Relaxed structures from a DFT study of CHOH adsorbed on Si-terminated tetragonal MoSi2(112)

They can include metastable forms and reference structures, such as a clean host or a free molecule. Learned potentials proposed many of the starting structures, and made any amorphous part.

A slab (CH2Mo24OSi60), relaxed in rev-vdW-DF2 with the first 48 atoms held:
88
Lattice="12.8556 0 0 -3.222 9.6417 0 0 0 25" pbc="T T F"
Si 3.178 3.18 6
Si 9.606 3.18 6
Si -0.039 6.394 6
Si 6.389 6.394 6
Si 3.172 9.608 6
Si 9.6 9.608 6
Si 5.609 2.397 6.673
Si 12.036 2.397 6.673
Si 2.392 5.611 6.673
Si 8.82 5.611 6.673
Si -0.825 8.825 6.673
Si 5.603 8.825 6.673
Mo 1.581 1.583 7.321
Mo 8.009 1.583 7.321
Mo 4.793 4.797 7.321
Mo 11.22 4.797 7.321
Mo 1.576 8.011 7.321
Mo 8.004 8.011 7.321
Si 3.982 0.769 7.968
Si 10.41 0.769 7.968
Si 0.765 3.983 7.968
Si 7.193 3.983 7.968
Si 3.977 7.197 7.968
Si 10.404 7.197 7.968
Si 3.196 3.199 8.641
Si 9.624 3.199 8.641
Si -0.02 6.413 8.641
Si 6.407 6.413 8.641
Si 3.191 9.627 8.641
Si 9.619 9.627 8.641
Mo 5.597 2.385 9.289
Mo 12.024 2.385 9.289
Mo 2.38 5.599 9.289
Mo 8.808 5.599 9.289
Mo -0.836 8.813 9.289
Mo 5.591 8.813 9.289
Si 1.57 1.571 9.937
Si 7.997 1.571 9.937
Si 4.781 4.785 9.937
Si 11.209 4.785 9.937
Si 1.564 7.999 9.937
Si 7.992 7.999 9.937
Si 4 0.787 10.609
Si 10.428 0.787 10.609
Si 0.784 4.001 10.609
Si 7.212 4.001 10.609
Si 3.995 7.215 10.609
Si 10.423 7.215 10.609
Mo 3.183 3.193 11.26
Mo 9.62 3.187 11.275
Mo -0.029 6.399 11.261
Mo 6.415 6.421 11.321
Mo 3.177 9.617 11.262
Mo 9.607 9.622 11.261
Si 12.042 2.394 11.848
Si -0.817 8.829 11.844
Si 5.607 2.391 11.851
Si 2.394 5.608 11.851
Si 8.815 5.612 11.886
Si 5.608 8.82 11.852
Si 8.028 8.052 12.629
Si 1.569 1.591 12.732
Si 7.982 1.59 12.717
Si 4.755 4.785 12.7
Si 11.218 4.8 12.712
Si 1.561 8.013 12.726
Mo 7.223 4.002 13.143
Mo 4.016 0.811 13.176
Mo 10.444 0.809 13.175
Mo 0.8 4.026 13.173
Mo -2.406 7.233 13.156
Mo 4.023 7.242 13.178
Si 6.332 0.021 13.857
Si 3.14 3.221 13.867
Si 9.579 3.212 13.874
Si 6.281 6.287 13.938
Si -0.074 6.427 13.861
Si 9.576 9.627 13.855
Si 5.504 2.643 14.332
Si 11.992 2.553 14.323
Si 2.3 5.831 14.332
Si -0.898 8.99 14.315
Si 5.429 9.117 14.305
Si 8.886 5.687 14.405
C 7.493 6.458 15.507
H 7.983 8.335 15.615
H 7.073 5.695 16.186
O 7.624 7.645 16.218

A slab (CH2Mo24OSi60), relaxed in rev-vdW-DF2 with the first 48 atoms held:
88
Lattice="12.8556 0 0 -3.222 9.6417 0 0 0 25" pbc="T T F"
Si 3.178 3.18 6
Si 9.606 3.18 6
Si -0.039 6.394 6
Si 6.389 6.394 6
Si 3.172 9.608 6
Si 9.6 9.608 6
Si 5.609 2.397 6.673
Si 12.036 2.397 6.673
Si 2.392 5.611 6.673
Si 8.82 5.611 6.673
Si -0.825 8.825 6.673
Si 5.603 8.825 6.673
Mo 1.581 1.583 7.321
Mo 8.009 1.583 7.321
Mo 4.793 4.797 7.321
Mo 11.22 4.797 7.321
Mo 1.576 8.011 7.321
Mo 8.004 8.011 7.321
Si 3.982 0.769 7.968
Si 10.41 0.769 7.968
Si 0.765 3.983 7.968
Si 7.193 3.983 7.968
Si 3.977 7.197 7.968
Si 10.404 7.197 7.968
Si 3.196 3.199 8.641
Si 9.624 3.199 8.641
Si -0.02 6.413 8.641
Si 6.407 6.413 8.641
Si 3.191 9.627 8.641
Si 9.619 9.627 8.641
Mo 5.597 2.385 9.289
Mo 12.024 2.385 9.289
Mo 2.38 5.599 9.289
Mo 8.808 5.599 9.289
Mo -0.836 8.813 9.289
Mo 5.591 8.813 9.289
Si 1.57 1.571 9.937
Si 7.997 1.571 9.937
Si 4.781 4.785 9.937
Si 11.209 4.785 9.937
Si 1.564 7.999 9.937
Si 7.992 7.999 9.937
Si 4 0.787 10.609
Si 10.428 0.787 10.609
Si 0.784 4.001 10.609
Si 7.212 4.001 10.609
Si 3.995 7.215 10.609
Si 10.423 7.215 10.609
Mo 3.188 3.193 11.27
Mo 9.615 3.188 11.265
Mo -0.026 6.401 11.265
Mo 6.399 6.403 11.27
Mo 3.183 9.613 11.262
Mo 9.611 9.617 11.261
Si 12.031 2.402 11.847
Si 8.82 5.615 11.849
Si 5.598 8.829 11.846
Si 5.605 2.408 11.852
Si 2.392 5.629 11.868
Si -0.815 8.824 11.853
Si 1.586 1.561 12.711
Si 8.027 1.571 12.717
Si 4.794 4.788 12.742
Si 11.23 4.784 12.735
Si 1.589 7.986 12.73
Si 8.026 7.999 12.718
Mo 4.031 0.801 13.173
Mo 10.458 0.815 13.177
Mo 0.8 4.017 13.164
Mo 7.234 4.022 13.172
Mo -2.406 7.239 13.168
Mo 4.026 7.246 13.198
Si 3.23 9.574 13.838
Si 3.225 3.094 13.851
Si 9.645 3.15 13.864
Si 0.003 6.371 13.861
Si 6.444 6.355 13.864
Si 9.647 9.582 13.86
Si -0.589 2.31 14.323
Si 5.899 2.25 14.331
Si 9.055 5.513 14.326
Si 5.871 8.705 14.301
Si -0.648 8.757 14.342
Si 2.65 5.343 14.356
C 3.293 6.586 15.528
H 1.684 7.632 15.793
H 4.21 6.349 16.077
O 2.541 7.488 16.252

A slab (CH2Mo24OSi60), relaxed in rev-vdW-DF2 with the first 48 atoms held:
88
Lattice="12.8556 0 0 -3.222 9.6417 0 0 0 25" pbc="T T F"
Si 3.178 3.18 6
Si 9.606 3.18 6
Si -0.039 6.394 6
Si 6.389 6.394 6
Si 3.172 9.608 6
Si 9.6 9.608 6
Si 5.609 2.397 6.673
Si 12.036 2.397 6.673
Si 2.392 5.611 6.673
Si 8.82 5.611 6.673
Si -0.825 8.825 6.673
Si 5.603 8.825 6.673
Mo 1.581 1.583 7.321
Mo 8.009 1.583 7.321
Mo 4.793 4.797 7.321
Mo 11.22 4.797 7.321
Mo 1.576 8.011 7.321
Mo 8.004 8.011 7.321
Si 3.982 0.769 7.968
Si 10.41 0.769 7.968
Si 0.765 3.983 7.968
Si 7.193 3.983 7.968
Si 3.977 7.197 7.968
Si 10.404 7.197 7.968
Si 3.196 3.199 8.641
Si 9.624 3.199 8.641
Si -0.02 6.413 8.641
Si 6.407 6.413 8.641
Si 3.191 9.627 8.641
Si 9.619 9.627 8.641
Mo 5.597 2.385 9.289
Mo 12.024 2.385 9.289
Mo 2.38 5.599 9.289
Mo 8.808 5.599 9.289
Mo -0.836 8.813 9.289
Mo 5.591 8.813 9.289
Si 1.57 1.571 9.937
Si 7.997 1.571 9.937
Si 4.781 4.785 9.937
Si 11.209 4.785 9.937
Si 1.564 7.999 9.937
Si 7.992 7.999 9.937
Si 4 0.787 10.609
Si 10.428 0.787 10.609
Si 0.784 4.001 10.609
Si 7.212 4.001 10.609
Si 3.995 7.215 10.609
Si 10.423 7.215 10.609
Mo 3.193 3.189 11.274
Mo 9.61 3.192 11.259
Mo -0.011 6.423 11.327
Mo 6.4 6.398 11.261
Mo 3.181 9.623 11.259
Mo 9.605 9.615 11.261
Si 5.612 2.396 11.848
Si 5.612 8.827 11.844
Si 12.033 2.389 11.853
Si 2.388 5.612 11.884
Si 8.822 5.607 11.852
Si -0.821 8.823 11.854
Si 1.602 8.057 12.639
Si 1.554 1.589 12.721
Si 7.994 1.583 12.729
Si 4.797 4.797 12.711
Si 11.183 4.781 12.701
Si 7.991 8.012 12.728
Mo 0.792 3.999 13.138
Mo 4.012 0.816 13.168
Mo 10.443 0.808 13.177
Mo 7.228 4.021 13.175
Mo -2.403 7.24 13.181
Mo 4.025 7.233 13.154
Si 12.769 0.021 13.856
Si 3.161 3.212 13.871
Si 9.572 3.217 13.864
Si -0.146 6.284 13.937
Si 6.359 6.425 13.858
Si 3.133 9.607 13.867
Si 5.604 2.496 14.327
Si 11.942 2.631 14.338
Si 8.735 5.819 14.336
Si 5.525 8.988 14.313
Si -0.977 9.099 14.312
Si 2.474 5.666 14.39
C 1.056 6.413 15.482
O 1.215 7.667 16.117
H 0.639 5.64 16.155
H 1.273 7.529 17.079

A slab (CH2Mo24OSi60), relaxed in rev-vdW-DF2 with the first 48 atoms held:
88
Lattice="12.8556 0 0 -3.222 9.6417 0 0 0 25" pbc="T T F"
Si 3.178 3.18 6
Si 9.606 3.18 6
Si -0.039 6.394 6
Si 6.389 6.394 6
Si 3.172 9.608 6
Si 9.6 9.608 6
Si 5.609 2.397 6.673
Si 12.036 2.397 6.673
Si 2.392 5.611 6.673
Si 8.82 5.611 6.673
Si -0.825 8.825 6.673
Si 5.603 8.825 6.673
Mo 1.581 1.583 7.321
Mo 8.009 1.583 7.321
Mo 4.793 4.797 7.321
Mo 11.22 4.797 7.321
Mo 1.576 8.011 7.321
Mo 8.004 8.011 7.321
Si 3.982 0.769 7.968
Si 10.41 0.769 7.968
Si 0.765 3.983 7.968
Si 7.193 3.983 7.968
Si 3.977 7.197 7.968
Si 10.404 7.197 7.968
Si 3.196 3.199 8.641
Si 9.624 3.199 8.641
Si -0.02 6.413 8.641
Si 6.407 6.413 8.641
Si 3.191 9.627 8.641
Si 9.619 9.627 8.641
Mo 5.597 2.385 9.289
Mo 12.024 2.385 9.289
Mo 2.38 5.599 9.289
Mo 8.808 5.599 9.289
Mo -0.836 8.813 9.289
Mo 5.591 8.813 9.289
Si 1.57 1.571 9.937
Si 7.997 1.571 9.937
Si 4.781 4.785 9.937
Si 11.209 4.785 9.937
Si 1.564 7.999 9.937
Si 7.992 7.999 9.937
Si 4 0.787 10.609
Si 10.428 0.787 10.609
Si 0.784 4.001 10.609
Si 7.212 4.001 10.609
Si 3.995 7.215 10.609
Si 10.423 7.215 10.609
Mo 3.182 3.192 11.259
Mo 9.624 3.189 11.28
Mo -0.027 6.399 11.261
Mo 6.415 6.418 11.307
Mo 3.178 9.615 11.261
Mo 9.607 9.624 11.264
Si 12.036 2.397 11.849
Si 2.398 5.606 11.85
Si -0.816 8.829 11.845
Si 5.604 2.391 11.853
Si 8.808 5.612 11.888
Si 5.611 8.824 11.853
Si 1.574 1.585 12.723
Si 7.983 1.584 12.728
Si 4.77 4.789 12.732
Si 11.231 4.801 12.706
Si 1.57 8.008 12.727
Si 8.026 8.043 12.674
Mo 7.212 3.988 13.127
Mo 4.016 0.809 13.181
Mo 10.444 0.813 13.176
Mo 0.8 4.025 13.175
Mo -2.406 7.236 13.151
Mo 4.03 7.237 13.177
Si 6.347 0.015 13.855
Si 3.152 3.216 13.86
Si 9.596 3.203 13.874
Si -0.055 6.422 13.859
Si 6.362 6.359 13.9
Si 9.594 9.613 13.863
Si -0.758 2.435 14.33
Si 5.532 2.614 14.344
Si 2.345 5.784 14.334
Si -0.852 8.935 14.319
Si 5.457 9.081 14.317
Si 8.965 5.602 14.395
C 7.588 6.276 15.554
H 7.782 7.256 16.018
H 6.768 4.592 16.09
O 6.949 5.473 16.499
